Relaxed point defects in AgHg2InTe4 (I-42m)

Each is one defect in a periodic cell, named by the atoms that it adds and removes. Nearby atoms may have rearranged, and its site needn't be the most stable one. Unless it was free, the lattice is the bulk crystal's, which may come from another functional.

One Te vacancy (Ag8Hg16In8Te31), relaxed in HSE06+D3(BJ):
63
Lattice="-12.8574 0 0 -12.8574 -12.8574 0 6.4287 6.4287 12.7309" pbc="T T T"
In -16.11 -9.516 0.012
Ag -6.551 -6.425 0.021
Ag -13.044 -6.439 0.054
In -10.05 -9.68 0.214
Te -17.7 -11.249 1.502
Te -8.203 -8.032 1.541
Te -17.661 -4.894 1.527
Te -11.24 -4.92 1.543
Te -8.06 -1.566 1.483
Te -1.707 -1.559 1.617
Te -14.354 -8.215 1.675
Hg -12.107 -10.379 2.063
Hg -19.347 -9.63 3.038
Hg -12.957 -3.358 3.005
Hg -6.379 -3.205 3.064
Hg -15.985 -6.512 3.166
Hg -3.196 0.23 3.326
Hg -9.636 -6.458 3.411
Hg -9.433 -0.361 3.533
Te -1.217 1.819 4.406
Te -11.519 -8.1 4.536
Te -17.724 -8.08 4.734
Te -4.872 -1.492 4.739
Te -14.54 -4.782 4.81
Te -8.024 -4.709 4.81
Te -11.417 -1.714 4.79
Te -8.148 1.72 4.786
Ag -15.904 -9.703 6.086
Ag -9.865 -9.442 6.239
In -12.846 -6.438 6.291
In -6.434 -6.42 6.321
Ag -3.313 -3.128 6.305
In -0.064 0.11 6.277
Ag -9.743 -3.217 6.399
In -6.484 0.106 6.353
Te -14.522 -8.036 7.849
Te -4.747 1.702 7.816
Te -8.117 -8.014 7.853
Te -4.818 -4.805 7.89
Te -8.095 -1.556 7.883
Te -1.683 -1.527 7.853
Te 1.608 1.65 7.874
Te -11.341 -4.808 7.979
Hg -6.423 3.271 9.444
Hg -16.008 -6.386 9.528
Hg -6.413 -3.147 9.455
Hg -0.031 3.238 9.473
Hg -9.631 -6.393 9.562
Hg -13.003 -3.154 9.55
Hg -9.677 0.047 9.559
Hg -3.259 0.043 9.556
Te -8.053 -4.704 11.144
Te -11.342 -1.545 11.148
Te -8.03 1.672 11.129
Te -4.865 4.91 11.144
Te 1.533 4.873 11.136
Te -4.929 -1.526 11.164
Te -1.639 1.663 11.156
Te -14.673 -4.685 11.283
Ag -12.931 -6.324 12.635
Ag 6.188 6.335 12.606
In -3.328 3.221 12.715
In 3.168 3.259 12.692

Sb in place of one Te atom (Ag6Hg12In6SbTe23, charge +1), loosely relaxed in r2SCAN:
48
Lattice="3.273 -9.8191 -6.4955 3.273 9.8191 -6.4955 9.8191 -3.273 6.4955" pbc="T T T"
Hg 6.596 -3.198 -10.012
Hg 10.173 -0.393 -9.256
Hg 7.111 2.864 -9.111
Te 4.946 -4.72 -8.303
Te 8.08 -1.704 -8.046
Te 4.859 1.621 -7.948
In 6.34 -6.399 -6.51
Ag 9.817 -3.234 -6.47
In 6.515 6.55 -6.453
In 6.477 -0.052 -6.385
Ag 9.751 3.115 -6.429
Sb 4.136 -7.648 -5.218
Te 14.694 -4.823 -4.993
Te 8.182 -4.905 -4.946
Te 4.822 -1.74 -4.879
Te 11.51 -1.653 -4.921
Te 4.945 4.843 -4.925
Te 8.127 1.599 -4.82
Hg 9.696 6.402 -3.426
Hg 9.814 -6.523 -3.288
Hg 6.627 -3.251 -3.295
Hg 9.872 -0.034 -3.285
Hg 3.348 0.097 -3.336
Hg 13.107 -3.285 -3.194
Hg 6.502 3.224 -3.123
Hg 12.821 3.754 -2.829
Te 11.386 -11.548 -1.886
Te 11.447 -4.943 -1.568
Te 8.177 -1.585 -1.59
Te 11.464 1.65 -1.59
Te 8.132 4.945 -1.587
Te 8.265 -8.154 -1.491
Te 1.72 -1.463 -1.499
Te 4.788 1.687 -1.495
Te 5.084 -4.794 -1.416
In 9.985 -9.939 -0.06
Ag 13.087 -6.615 -0.089
Ag 6.54 0.063 -0.058
In 9.82 -3.251 -0.016
Ag 13.043 0.045 0.027
In 9.772 3.277 0
Te 12.04 -8.71 1.424
Te 8.184 -5.006 1.507
Te 4.907 -1.553 1.548
Te 11.44 -1.602 1.573
Te 8.136 1.633 1.565
Hg 9.839 0.069 3.246
Ag 9.668 -3.199 6.363

Sb in place of one Te atom (Ag16Hg32In16SbTe63, charge -1), relaxed in r2SCAN:
128
Lattice="0 -13.0922 -12.991 -13.0922 0 -12.991 13.0922 0 -12.991" pbc="T T T"
Hg -3.231 -13.046 -35.689
Te -1.626 -11.397 -34.049
Te -4.894 -11.441 -30.889
Te 1.643 -11.447 -30.895
Te -1.647 -8.19 -30.885
Hg -9.791 -13.063 -29.204
Hg 3.269 -13.084 -29.237
Hg 0.007 -9.822 -29.237
Te -1.626 -11.464 -27.559
Te 4.926 -11.465 -27.56
Te -8.155 -11.441 -27.554
Te -4.924 -8.163 -27.564
Te 1.62 -8.161 -27.561
Te -1.625 -4.916 -27.56
Ag -0.002 -13.09 -25.985
Ag 6.55 -13.088 -25.98
In -3.283 -9.819 -25.976
In 3.274 -9.813 -25.982
Ag -0.001 -6.54 -25.982
In -9.88 -9.87 -25.921
Sb -11.588 -11.579 -24.562
Te -4.938 -11.463 -24.387
Te 1.624 -11.465 -24.389
Te 8.182 -11.468 -24.391
Te -8.171 -8.169 -24.407
Te -1.628 -8.166 -24.389
Te 4.92 -8.167 -24.383
Te -4.936 -4.932 -24.382
Te 1.615 -4.906 -24.394
Te -1.655 -1.65 -24.375
Hg -9.958 -12.91 -22.868
Hg -12.903 -9.949 -22.855
Hg -3.285 -13.09 -22.74
Hg 3.28 -13.089 -22.732
Hg -6.593 -9.821 -22.725
Hg 0.001 -9.811 -22.732
Hg 6.561 -9.82 -22.738
Hg -9.817 -6.586 -22.73
Hg -3.274 -6.543 -22.723
Hg 3.267 -6.526 -22.741
Hg -6.542 -3.269 -22.722
Hg 0.037 -3.229 -22.701
Te -8.215 -11.459 -21.068
Te -1.653 -11.439 -21.068
Te 4.897 -11.433 -21.062
Te -11.459 -8.201 -21.064
Te -4.901 -8.199 -21.067
Te 1.651 -8.186 -21.063
Te 8.202 -8.187 -21.068
Te -8.202 -4.894 -21.068
Te -1.647 -4.884 -21.07
Te 4.897 -4.886 -21.068
Te -4.888 -1.638 -21.068
Te 1.687 -1.623 -21.059
In -6.555 -13.084 -19.5
In 0.003 -13.085 -19.481
Ag -9.82 -9.817 -19.499
Ag -3.273 -9.815 -19.49
Ag 3.27 -9.815 -19.484
Ag 9.82 -9.815 -19.487
In -6.546 -6.541 -19.488
In -0.008 -6.539 -19.483
In 6.544 -6.543 -19.496
Ag -3.273 -3.27 -19.49
Ag 3.273 -3.269 -19.489
In -6.545 0 -19.483
In -0.014 -0.009 -19.51
Te -4.907 -11.435 -17.906
Te 1.648 -11.439 -17.886
Te -8.197 -8.193 -17.895
Te -1.649 -8.196 -17.892
Te 4.901 -8.187 -17.897
Te -11.439 -4.9 -17.903
Te -4.898 -4.893 -17.893
Te 1.645 -4.889 -17.899
Te 8.194 -4.895 -17.895
Te -8.2 -1.643 -17.891
Te -1.653 -1.649 -17.888
Te 4.897 -1.645 -17.894
Hg -3.286 -13.079 -16.254
Hg -6.54 -9.807 -16.241
Hg 0.024 -9.788 -16.212
Hg 6.544 -9.826 -16.242
Hg -9.811 -6.539 -16.241
Hg -3.27 -6.542 -16.236
Hg 3.264 -6.543 -16.245
Hg 9.824 -6.544 -16.24
Hg -6.545 -3.267 -16.237
Hg -0.008 -3.275 -16.24
Hg 6.546 -3.266 -16.241
Hg -3.279 -0.006 -16.24
Te -1.647 -11.456 -14.594
Te -4.925 -8.162 -14.567
Te 1.643 -8.144 -14.566
Te -8.169 -4.919 -14.566
Te -1.618 -4.926 -14.561
Te 4.924 -4.918 -14.574
Te -11.463 -1.639 -14.596
Te -4.935 -1.61 -14.561
Te 1.622 -1.62 -14.569
Te 8.168 -1.618 -14.57
Ag 13.006 -0.083 -13.063
In -3.257 -9.793 -12.973
Ag -0.014 -6.573 -12.978
Ag -6.547 -6.544 -12.991
Ag 6.542 -6.547 -12.998
In -9.802 -3.252 -12.976
In -3.28 -3.272 -12.996
In 3.268 -3.276 -12.987
In 9.8 -3.285 -12.982
Ag -6.581 -0.008 -12.977
Te -1.608 -8.189 -11.359
Te -4.923 -4.921 -11.4
Te 1.627 -4.933 -11.398
Te -8.192 -1.609 -11.36
Te -1.627 -1.623 -11.399
Te 4.922 -1.624 -11.398
Hg -3.259 -6.552 -9.774
Hg -6.555 -3.26 -9.773
Hg 0.002 -3.283 -9.75
Te -1.659 -4.891 -8.076
Te -4.898 -1.653 -8.075
Te 1.648 -1.648 -8.076
In 0.003 -6.544 -6.507
Ag -3.275 -3.271 -6.497
Ag 3.276 -3.27 -6.498
Te -1.652 -1.645 -4.905
Hg 0.007 -3.281 -3.263

Na in place of one Hg atom (Ag6Hg11In6NaTe24, charge +1), relaxed in r2SCAN:
48
Lattice="3.273 -9.8191 -6.4955 3.273 9.8191 -6.4955 9.8191 -3.273 6.4955" pbc="T T T"
Hg 6.635 -3.193 -10.08
Hg 10.156 -0.399 -9.154
Na 6.552 3.385 -8.884
Te 4.93 -4.718 -8.375
Te 8.05 -1.746 -8.041
Te 4.688 1.41 -7.995
In 6.383 -6.359 -6.649
Ag 9.807 -3.284 -6.494
In 6.393 -0.085 -6.428
Ag 9.757 3.088 -6.39
Te 4.275 -7.547 -5.094
Te 8.145 -4.923 -4.952
Te 14.728 -4.803 -5.045
Te 4.979 4.841 -4.999
Te 4.808 -1.789 -4.86
Te 11.485 -1.701 -4.924
Te 8.087 1.549 -4.864
Hg 9.681 6.418 -3.438
Hg 9.743 -6.58 -3.313
Hg 6.654 -3.203 -3.275
Hg 9.91 0.008 -3.302
Hg 3.316 0.057 -3.349
Hg 13.005 -3.461 -3.244
Hg 6.494 3.213 -3.187
Hg 12.848 3.829 -2.779
Te 11.358 -5.038 -1.559
Te 8.244 -1.544 -1.603
Te 11.522 1.648 -1.605
Te 8.129 4.917 -1.619
Te 4.8 1.654 -1.526
Te 8.301 -8.186 -1.411
Te 1.779 -1.458 -1.428
Te 5.276 -4.681 -1.316
Ag 13.072 -12.921 -0.089
In 9.991 -10.043 -0.052
Ag 13.105 -6.622 -0.122
Ag 6.575 0.058 -0.068
In 9.82 -3.253 -0.013
Ag 13.081 -0.02 -0.009
In 9.81 3.279 -0.042
In 3.386 -3.238 0.078
Te 12.109 -8.759 1.371
Te 8.198 -5.01 1.538
Te 8.15 1.66 1.54
Te 11.436 -1.603 1.584
Te 4.92 -1.455 1.621
Hg 9.796 0.041 3.214
Te 8.152 -1.773 4.628

Na in place of one Hg atom (Ag16Hg31In16NaTe64, charge -1), relaxed in r2SCAN:
128
Lattice="0 -13.0922 -12.991 -13.0922 0 -12.991 13.0922 0 -12.991" pbc="T T T"
Hg -3.26 -13.071 -35.689
Na -0.018 -9.831 -35.705
Te -1.712 -11.495 -33.981
Ag -3.29 -9.819 -32.451
Ag 3.283 -9.815 -32.45
Te 1.633 -11.465 -30.902
Te -4.907 -11.45 -30.874
Te -1.636 -8.179 -30.901
Hg 0.001 -9.823 -29.26
Hg 6.54 -9.828 -29.241
Hg -3.263 -6.557 -29.244
Te -8.141 -11.475 -27.586
Te -1.621 -11.468 -27.567
Te 4.916 -11.478 -27.566
Te -4.926 -8.16 -27.563
Te 1.614 -8.171 -27.567
Te -1.629 -4.925 -27.562
Ag 6.548 -13.09 -25.984
In -9.801 -9.863 -25.989
In -3.281 -9.824 -25.988
In 3.274 -9.815 -25.987
Ag -0.003 -6.546 -25.984
Ag 6.545 -6.535 -25.969
Te -11.445 -11.497 -24.473
Te -4.928 -11.466 -24.385
Te 1.625 -11.468 -24.392
Te 8.174 -11.472 -24.399
Te -8.184 -8.168 -24.395
Te -1.63 -8.173 -24.393
Te 4.923 -8.173 -24.386
Te -4.928 -4.923 -24.395
Te 1.616 -4.917 -24.393
Te -1.641 -1.614 -24.395
Hg -9.866 -13.066 -22.794
Hg -6.582 -9.823 -22.736
Hg -0.003 -9.821 -22.738
Hg 6.574 -9.82 -22.736
Hg -9.832 -6.577 -22.676
Hg -3.283 -6.55 -22.734
Hg 3.272 -6.539 -22.741
Hg -0.002 -3.249 -22.738
Te -8.226 -11.45 -21.068
Te -1.656 -11.443 -21.067
Te 4.897 -11.434 -21.067
Te -4.907 -8.204 -21.067
Te 1.647 -8.195 -21.068
Te 8.214 -8.189 -21.069
Te -8.189 -4.884 -21.067
Te -1.656 -4.893 -21.073
Te 4.89 -4.892 -21.066
Te -4.911 -1.661 -21.071
Te 1.649 -1.642 -21.066
Te -11.403 -8.16 -20.998
Ag -3.277 -9.819 -19.487
Ag 3.271 -9.819 -19.487
In -13.042 -6.523 -19.485
In -6.551 -6.543 -19.486
In -0.008 -6.544 -19.487
In 6.552 -6.549 -19.501
Ag -3.278 -3.271 -19.494
Ag 3.266 -3.268 -19.495
In -0.055 -0.029 -19.486
Te -4.907 -11.45 -17.906
Te 1.641 -11.438 -17.892
Te -8.191 -8.188 -17.883
Te -1.649 -8.198 -17.891
Te 4.9 -8.19 -17.903
Te -11.434 -4.865 -17.872
Te -4.902 -4.891 -17.898
Te 1.651 -4.9 -17.898
Te 8.195 -4.899 -17.898
Te -1.661 -1.683 -17.868
Te 4.893 -1.651 -17.898
Te -8.197 -1.646 -17.897
Hg 3.257 0.001 -16.25
Hg -3.271 -13.08 -16.237
Hg 3.273 -13.089 -16.24
Hg -0.005 -9.821 -16.211
Hg 6.549 -9.815 -16.248
Hg 3.264 -6.559 -16.238
Hg -9.821 -6.54 -16.237
Hg -3.279 -6.544 -16.244
Hg -6.548 -3.269 -16.238
Hg 0.004 -3.278 -16.235
Hg 6.544 -3.277 -16.246
Hg 13.086 -3.271 -16.238
Hg -3.276 -0.007 -16.239
Te -1.65 -11.459 -14.562
Te -4.966 -8.153 -14.6
Te 1.636 -8.175 -14.563
Te -8.169 -4.92 -14.564
Te -1.63 -4.918 -14.583
Te 4.921 -4.927 -14.575
Te -11.474 -1.626 -14.584
Te -4.931 -1.618 -14.563
Te 1.622 -1.628 -14.564
Te 8.162 -1.623 -14.576
In -3.308 -9.768 -13.003
Ag 6.535 -6.552 -12.987
Ag 0 -6.528 -13.017
In -9.822 -3.265 -12.992
In -3.28 -3.278 -12.99
In 3.267 -3.285 -12.983
In 9.816 -3.271 -12.991
Ag -6.554 -0.003 -12.982
Ag -0.003 -0.002 -12.993
Te -1.659 -8.14 -11.486
Te -4.924 -4.915 -11.39
Te 1.636 -4.944 -11.395
Te -8.173 -1.631 -11.393
Te -1.621 -1.632 -11.399
Te 4.92 -1.626 -11.405
Hg -3.23 -6.574 -9.795
Hg -6.55 -3.274 -9.754
Hg -3.275 -0.01 -9.75
Hg -0.001 -3.305 -9.748
Hg 6.544 -3.274 -9.743
Hg 3.281 -0.001 -9.742
Te -1.655 -4.906 -8.071
Te -4.898 -1.655 -8.075
Te 1.646 -1.654 -8.082
Ag -3.27 -3.279 -6.502
Ag 3.276 -3.269 -6.501
In -6.561 0.001 -6.513
In 0.001 -0.002 -6.496
In 6.547 -0.002 -6.498
Te -1.658 -1.646 -4.906
Ag -0.01 -0.016 -0.027

One Ag vacancy (Ag5Hg12In6Te24), relaxed in r2SCAN+rVV10:
47
Lattice="-9.7503 3.2501 -6.4517 -3.2501 9.7503 6.4517 -13.0004 6.5002 -25.8067" pbc="T T T"
Te -17.886 8.097 -24.226
Te -14.654 8.145 -20.962
Te -17.848 11.374 -20.941
Te -21.114 14.637 -20.939
In -13.019 6.5 -19.371
Ag -16.249 9.755 -19.352
In -19.467 13.016 -19.31
Te -17.732 14.764 -17.962
Te -11.364 8.144 -17.782
Te -14.645 11.375 -17.768
Hg -16.35 13.078 -16.203
Hg -19.415 16.159 -16.213
Hg -9.737 6.505 -16.133
Hg -13.009 9.761 -16.118
Te -11.395 4.898 -14.477
Te -14.621 8.1 -14.49
Te -14.622 14.609 -14.508
Ag -13.022 6.501 -12.883
Ag -12.993 13.004 -12.93
Te -8.104 4.896 -11.299
Te -11.373 8.092 -11.304
Te -14.612 11.388 -11.339
Te -17.921 14.613 -11.312
Hg -13.002 9.745 -9.674
Hg -16.256 13 -9.681
Hg -6.59 3.161 -9.602
Hg -9.84 6.409 -9.593
Te -8.14 8.143 -8.065
Te -11.335 11.362 -8.049
Ag -9.754 9.718 -6.452
In -6.534 6.479 -6.439
In -12.984 13.002 -6.446
Te -8.268 4.743 -5.069
Te -11.379 8.14 -4.852
Hg -6.597 3.324 -3.322
Hg -9.68 6.414 -3.317
Te -4.917 4.872 -1.605
Te -8.125 8.086 -1.603
Te -1.487 1.49 -1.382
Te -11.504 11.513 -1.384
In -3.239 3.229 -0.037
Ag -6.484 6.515 0.005
In -9.765 9.766 -0.034
Te -4.875 8.114 1.605
Te -8.106 11.373 1.61
Hg -3.143 6.585 3.303
Hg -6.407 9.845 3.3

One Te vacancy (Ag6Hg12In6Te23), relaxed in r2SCAN+rVV10:
47
Lattice="-9.7503 3.2501 -6.4517 -3.2501 9.7503 6.4517 -13.0004 6.5002 -25.8067" pbc="T T T"
Hg -19.176 9.291 -28.617
Ag -19.711 13.12 -25.833
In -22.758 16.148 -25.823
In -16.265 9.827 -25.737
Te -17.9 8.064 -24.234
Hg -19.425 16.159 -22.531
Te -14.243 8.298 -21.279
Te -17.851 11.332 -20.939
Te -21.158 14.619 -20.884
Ag -16.071 9.615 -19.615
Ag -16.629 15.98 -19.551
In -13.096 6.58 -19.38
In -19.495 12.959 -19.331
Te -14.659 11.241 -17.799
Te -11.448 8.17 -17.724
Te -17.997 14.633 -17.643
Hg -16.28 12.898 -16.25
Hg -9.74 6.512 -16.203
Hg -13.102 9.695 -15.963
Hg -19.519 16.457 -15.853
Te -11.419 4.964 -14.463
Te -14.739 14.51 -14.427
Te -14.843 8.148 -14.307
Ag -13.07 6.558 -12.901
Ag -13.074 12.937 -12.852
Te -8.033 4.914 -11.423
Te -11.41 8.086 -11.296
Te -14.729 11.382 -11.253
Te -17.89 14.608 -11.322
Hg -6.498 3.244 -9.708
Hg -9.627 6.511 -9.724
Hg -13.006 9.775 -9.697
Hg -16.323 12.98 -9.463
Te -8.216 8.21 -7.983
Te -11.396 11.393 -7.99
In -13.063 13.035 -6.427
Ag -9.903 9.731 -6.319
In -6.797 6.512 -6.234
Te -11.272 7.955 -4.718
Hg -8.885 5.899 -4.4
Te -8.342 7.995 -1.765
Te -1.621 1.699 -1.593
Te -4.958 4.945 -1.526
Te -11.384 11.416 -1.522
Te -4.883 8.032 1.567
Te -8.074 11.298 1.566
Hg -3.162 6.46 3.239
